Relaxed structures: P21/c La2SiO5(100) on P63mc MgTe(10-10)

2 cells of La2SiO5(100) on 3 of MgTe(10-10), with [010] along [0001]; the film is strained by −0.9% and −2.6% in the plane and +2.0% along its normal. The learned potential PET-MAD placed the film on the substrate, for up to three pairs of terminations. DFT then relaxed up to 6 Å on each side of the interface, with the rest of the substrate held and the rest of the film rigid, and the same atoms of each slab alone.

The interface (48 La, 30 Mg, 120 O, 24 Si and 30 Te atoms), relaxed in r2SCAN+rVV10:
252
Lattice="0 7.4361 0 -13.6631 0 0 0 0 57.6" pbc="T T F"
Te -9.111 4.424 6.616
Te -4.556 4.424 6.616
Te -0.002 4.424 6.616
Mg -13.662 6.939 7.475
Mg -9.107 6.939 7.475
Mg -4.553 6.939 7.475
Mg -11.387 3.749 8.038
Mg -6.833 3.749 8.038
Mg -2.278 3.749 8.038
Te -11.383 0.881 8.173
Te -6.829 0.881 8.173
Te -2.275 0.881 8.173
Te -11.386 4.636 10.743
Te -6.832 4.636 10.743
Te -2.277 4.636 10.743
Mg -11.387 7.42 10.834
Mg -6.833 7.42 10.834
Mg -2.279 7.42 10.834
Te -9.109 0.947 12.088
Te -4.554 0.947 12.088
Te 0 0.947 12.088
Mg -9.109 3.738 12.088
Mg -4.554 3.738 12.088
Mg 0 3.738 12.088
Mg -9.109 0.02 14.717
Mg -4.554 0.02 14.717
Mg 0 0.02 14.717
Te -9.109 4.665 14.717
Te -4.554 4.665 14.717
Te 0 4.665 14.717
Te -11.386 0.947 16.032
Te -6.832 0.947 16.032
Te -2.277 0.947 16.032
Mg -11.386 3.738 16.032
Mg -6.832 3.738 16.032
Mg -2.277 3.738 16.032
Mg -11.386 0.02 18.662
Mg -6.832 0.02 18.662
Mg -2.277 0.02 18.662
Te -11.386 4.665 18.662
Te -6.832 4.665 18.662
Te -2.277 4.665 18.662
Te -0.025 1.039 19.798
Te -9.089 1.078 19.798
Te -4.558 0.995 19.87
Mg -0.008 3.824 20.047
Mg -4.556 3.792 20.08
Mg -9.087 3.879 20.148
Mg -9.032 0.04 22.324
Mg -0.098 7.419 22.312
Mg -4.69 7.323 22.373
Te -0.015 4.682 22.744
Te -4.51 4.592 22.779
Te -8.895 4.766 22.901
Te -11.408 1.091 23.202
Te -2.39 0.805 23.65
Te -6.847 1.077 23.671
Mg -11.299 3.787 23.985
Mg -2.224 3.527 24.11
Mg -6.492 3.805 24.776
O -11.521 3.711 25.929
O -1.635 3.701 25.986
O -4.907 3.462 26.074
O -7.922 3.743 26.163
O -6.05 5.83 26.216
La -8.255 6.532 26.233
La -4.851 0.889 26.294
La -11.682 0.974 26.343
La -1.449 6.438 26.297
O -12.883 6.033 26.418
O -9.437 1.418 26.48
O -0.232 1.447 26.921
Si -4.913 4.864 26.892
Si -11.708 5.001 26.877
O -3.641 5.914 26.925
O -10.448 6.073 26.931
O -2.727 1.337 26.954
Si -8.254 2.408 26.991
Si -1.542 2.443 27.001
O -7.022 1.303 27.117
O -11.874 4.554 28.467
O -5.093 4.557 28.511
O -8.497 2.805 28.589
O -1.53 2.953 28.577
O -8.166 6.439 28.606
O -1.332 6.463 28.63
O -11.616 0.927 28.698
O -4.824 0.853 28.712
La -0.192 0.95 29.501
La -3.6 6.437 29.468
La -10.413 6.455 29.469
La -7.017 0.904 29.556
La -3.831 2.741 29.783
La -10.671 2.776 29.835
La -7.257 4.6 29.806
La -0.404 4.645 29.844
O -12.912 2.757 30.696
O -6.054 2.765 30.683
O -9.509 4.647 30.688
O -2.681 4.619 30.681
O -9.228 0.8 30.772
O -2.377 0.814 30.763
O -5.784 6.536 30.769
O -12.615 6.567 30.771
Si -9.408 1.218 32.349
Si -2.577 1.218 32.349
O -10.597 2.349 32.289
O -3.766 2.349 32.289
O -7.18 5.021 32.291
O -0.348 5.021 32.291
Si -12.82 6.15 32.347
Si -5.988 6.15 32.347
O -8.185 2.109 32.955
O -1.354 2.109 32.955
O -11.597 5.257 32.952
O -4.765 5.257 32.952
La -12.739 2.952 33.159
La -5.908 2.952 33.159
La -9.323 4.415 33.159
La -2.492 4.415 33.159
O -13.045 7.412 33.314
O -9.636 7.394 33.316
O -6.214 7.412 33.314
O -2.804 7.394 33.316
O -10.928 3.694 34.991
O -7.508 3.673 34.99
O -4.097 3.694 34.991
O -0.676 3.673 34.99
La -7.815 0.698 35.148
La -0.983 0.698 35.148
La -11.232 6.668 35.147
La -4.4 6.668 35.147
O -8.956 5.827 35.349
O -2.124 5.827 35.349
O -12.374 1.539 35.354
O -5.543 1.539 35.354
O -9.958 1.304 36.015
O -3.126 1.304 36.015
Si -11.15 2.432 35.957
Si -4.319 2.432 35.957
Si -7.734 4.935 35.956
Si -0.902 4.935 35.956
O -13.374 6.064 36.016
O -6.543 6.064 36.016
O -11.341 2.834 37.538
O -4.509 2.834 37.538
O -7.926 4.534 37.537
O -1.094 4.534 37.537
O -7.646 0.891 37.615
O -0.814 0.891 37.615
O -11.062 6.477 37.614
O -4.23 6.477 37.614
La -9.87 0.904 38.497
La -3.038 0.904 38.497
La -13.285 6.461 38.496
La -6.453 6.461 38.496
La -13.571 2.743 38.782
La -6.739 2.743 38.782
La -10.154 4.623 38.785
La -3.323 4.623 38.785
O -12.1 0.815 39.742
O -5.268 0.815 39.742
O -8.965 2.759 39.663
O -2.133 2.759 39.663
O -12.379 4.609 39.662
O -5.548 4.609 39.662
O -8.684 6.55 39.739
O -1.852 6.55 39.739
Si -12.294 1.218 41.322
Si -5.463 1.218 41.322
O -13.483 2.349 41.262
O -6.652 2.349 41.262
O -10.066 5.021 41.264
O -3.234 5.021 41.264
Si -8.874 6.15 41.321
Si -2.043 6.15 41.321
O -11.071 2.109 41.928
O -4.24 2.109 41.928
O -7.651 5.257 41.925
O -0.82 5.257 41.925
La -8.794 2.952 42.133
La -1.962 2.952 42.133
La -12.209 4.415 42.132
La -5.378 4.415 42.132
O -12.522 7.394 42.289
O -9.1 7.412 42.288
O -5.69 7.394 42.289
O -2.268 7.412 42.288
O -10.394 3.673 43.964
O -6.983 3.694 43.964
O -3.562 3.673 43.964
O -0.151 3.694 43.964
La -10.701 0.698 44.121
La -3.869 0.698 44.121
La -7.286 6.668 44.121
La -0.455 6.668 44.121
O -8.428 1.539 44.327
O -1.597 1.539 44.327
O -11.842 5.827 44.322
O -5.01 5.827 44.322
Si -7.205 2.432 44.931
Si -0.373 2.432 44.931
Si -10.62 4.935 44.929
Si -3.788 4.935 44.929
O -12.844 1.304 44.989
O -6.012 1.304 44.989
O -9.428 6.064 44.989
O -2.597 6.064 44.989
O -7.406 2.844 46.498
O -0.575 2.844 46.498
O -10.822 4.523 46.496
O -3.991 4.523 46.496
O -10.524 0.908 46.579
O -3.693 0.908 46.579
O -7.109 6.454 46.58
O -0.277 6.454 46.58
La -12.758 0.84 47.46
La -5.927 0.84 47.46
La -9.342 6.523 47.463
La -2.511 6.523 47.463
La -9.604 2.746 47.773
La -2.773 2.746 47.773
La -13.02 4.617 47.777
La -6.188 4.617 47.777
O -8.059 0.989 48.683
O -1.228 0.989 48.683
O -11.911 2.7 48.654
O -5.08 2.7 48.654
O -8.496 4.66 48.653
O -1.665 4.66 48.653
O -11.475 6.376 48.685
O -4.643 6.376 48.685
O -9.647 2.255 50.234
O -2.816 2.255 50.234
O -13.066 5.114 50.232
O -6.234 5.114 50.232
Si -8.345 1.236 50.32
Si -1.513 1.236 50.32
Si -11.76 6.127 50.323
Si -4.928 6.127 50.323
O -11.972 0.155 50.933
O -5.14 0.155 50.933
La -11.845 2.509 50.935
La -5.014 2.509 50.935
La -8.432 4.853 50.934
La -1.6 4.853 50.934
O -8.557 7.207 50.927
O -1.726 7.207 50.927
O -7.284 2.276 51.007
O -0.453 2.276 51.007
O -10.702 5.085 51.008
O -3.87 5.085 51.008

The strained slab of P21/c La2SiO5(100) alone (48 La, 120 O and 24 Si atoms), relaxed in r2SCAN+rVV10:
192
Lattice="0 7.4361 0 -13.6631 0 0 0 0 38.4" pbc="T T F"
O -9.315 1.376 6.801
O -2.484 1.376 6.801
O -12.731 6 6.802
O -5.899 6 6.802
La -11.59 1.134 6.918
La -4.758 1.134 6.918
O -11.475 3.488 6.876
O -4.643 3.488 6.876
O -8.059 3.887 6.872
O -1.228 3.887 6.872
La -8.174 6.243 6.918
La -1.343 6.243 6.918
Si -8.264 2.427 7.498
Si -1.433 2.427 7.498
Si -11.68 4.95 7.5
Si -4.848 4.95 7.5
O -6.965 1.396 7.589
O -0.134 1.396 7.589
O -10.381 5.981 7.589
O -3.549 5.981 7.589
O -8.554 2.673 9.135
O -1.723 2.673 9.135
O -11.969 4.705 9.137
O -5.138 4.705 9.137
O -11.542 0.946 9.199
O -4.71 0.946 9.199
O -8.126 6.431 9.2
O -1.294 6.431 9.2
La -7.01 0.907 10.057
La -0.179 0.907 10.057
La -10.425 6.471 10.057
La -3.594 6.471 10.057
La -10.685 2.806 10.38
La -3.853 2.806 10.38
La -7.269 4.572 10.382
La -0.437 4.572 10.382
O -12.922 2.737 11.247
O -6.091 2.737 11.247
O -9.505 4.641 11.246
O -2.674 4.641 11.246
O -9.207 0.813 11.335
O -2.376 0.813 11.335
O -12.622 6.566 11.333
O -5.79 6.566 11.333
O -10.6 2.354 12.849
O -3.768 2.354 12.849
Si -9.411 1.223 12.909
Si -2.58 1.223 12.909
O -7.183 5.027 12.852
O -0.351 5.027 12.852
Si -12.823 6.156 12.908
Si -5.991 6.156 12.908
O -8.188 2.114 13.516
O -1.357 2.114 13.516
O -11.6 5.263 13.512
O -4.768 5.263 13.512
La -12.742 2.958 13.72
La -5.911 2.958 13.72
La -9.326 4.42 13.719
La -2.495 4.42 13.719
O -13.048 7.417 13.875
O -9.639 7.399 13.876
O -6.217 7.417 13.875
O -2.807 7.399 13.876
O -10.931 3.699 15.552
O -7.511 3.678 15.551
O -4.1 3.699 15.552
O -0.679 3.678 15.551
La -7.818 0.704 15.709
La -0.986 0.704 15.709
La -11.235 6.673 15.708
La -4.403 6.673 15.708
O -12.377 1.544 15.915
O -5.545 1.544 15.915
O -8.959 5.833 15.909
O -2.127 5.833 15.909
Si -11.153 2.437 16.518
Si -4.322 2.437 16.518
Si -7.737 4.941 16.517
Si -0.905 4.941 16.517
O -9.961 1.31 16.576
O -3.129 1.31 16.576
O -13.377 6.07 16.577
O -6.545 6.07 16.577
O -11.344 2.84 18.099
O -4.512 2.84 18.099
O -7.928 4.539 18.098
O -1.097 4.539 18.098
O -7.649 0.897 18.175
O -0.817 0.897 18.175
O -11.065 6.483 18.174
O -4.233 6.483 18.174
La -9.873 0.91 19.057
La -3.041 0.91 19.057
La -13.288 6.466 19.057
La -6.456 6.466 19.057
La -13.574 2.748 19.343
La -6.742 2.748 19.343
La -10.157 4.629 19.346
La -3.325 4.629 19.346
O -8.968 2.765 20.224
O -2.136 2.765 20.224
O -12.382 4.615 20.223
O -5.551 4.615 20.223
O -12.102 0.821 20.303
O -5.271 0.821 20.303
O -8.687 6.556 20.3
O -1.855 6.556 20.3
O -13.486 2.354 21.823
O -6.654 2.354 21.823
O -10.069 5.027 21.825
O -3.237 5.027 21.825
Si -12.297 1.223 21.883
Si -5.465 1.223 21.883
Si -8.877 6.156 21.881
Si -2.046 6.156 21.881
O -11.074 2.114 22.489
O -4.243 2.114 22.489
O -7.654 5.263 22.485
O -0.823 5.263 22.485
La -8.797 2.958 22.693
La -1.965 2.958 22.693
La -12.212 4.42 22.692
La -5.381 4.42 22.692
O -12.525 7.399 22.849
O -9.102 7.417 22.848
O -5.693 7.399 22.849
O -2.271 7.417 22.848
O -10.396 3.678 24.524
O -6.986 3.699 24.525
O -3.565 3.678 24.524
O -0.154 3.699 24.525
La -10.704 0.704 24.682
La -3.872 0.704 24.682
La -7.289 6.673 24.681
La -0.458 6.673 24.681
O -8.431 1.544 24.888
O -1.6 1.544 24.888
O -11.845 5.833 24.882
O -5.013 5.833 24.882
O -12.847 1.31 25.549
O -6.015 1.31 25.549
Si -7.208 2.437 25.491
Si -0.376 2.437 25.491
Si -10.622 4.941 25.49
Si -3.791 4.941 25.49
O -9.431 6.07 25.55
O -2.6 6.07 25.55
O -10.527 0.914 27.14
O -3.696 0.914 27.14
O -7.409 2.85 27.058
O -0.578 2.85 27.058
O -10.825 4.529 27.057
O -3.994 4.529 27.057
O -7.112 6.459 27.14
O -0.28 6.459 27.14
La -12.761 0.846 28.021
La -5.93 0.846 28.021
La -9.345 6.528 28.023
La -2.514 6.528 28.023
La -9.607 2.751 28.334
La -2.776 2.751 28.334
La -13.023 4.623 28.338
La -6.191 4.623 28.338
O -8.062 0.994 29.243
O -1.231 0.994 29.243
O -11.914 2.706 29.214
O -5.083 2.706 29.214
O -8.499 4.665 29.214
O -1.668 4.665 29.214
O -11.477 6.382 29.246
O -4.646 6.382 29.246
O -9.65 2.261 30.794
O -2.818 2.261 30.794
O -13.068 5.12 30.792
O -6.237 5.12 30.792
Si -8.348 1.242 30.881
Si -1.516 1.242 30.881
Si -11.763 6.133 30.883
Si -4.931 6.133 30.883
O -11.974 0.16 31.494
O -5.143 0.16 31.494
La -11.848 2.515 31.496
La -5.017 2.515 31.496
La -8.435 4.858 31.495
La -1.603 4.858 31.495
O -8.56 7.213 31.488
O -1.729 7.213 31.488
O -7.287 2.282 31.567
O -0.455 2.282 31.567
O -10.705 5.09 31.569
O -3.873 5.09 31.569
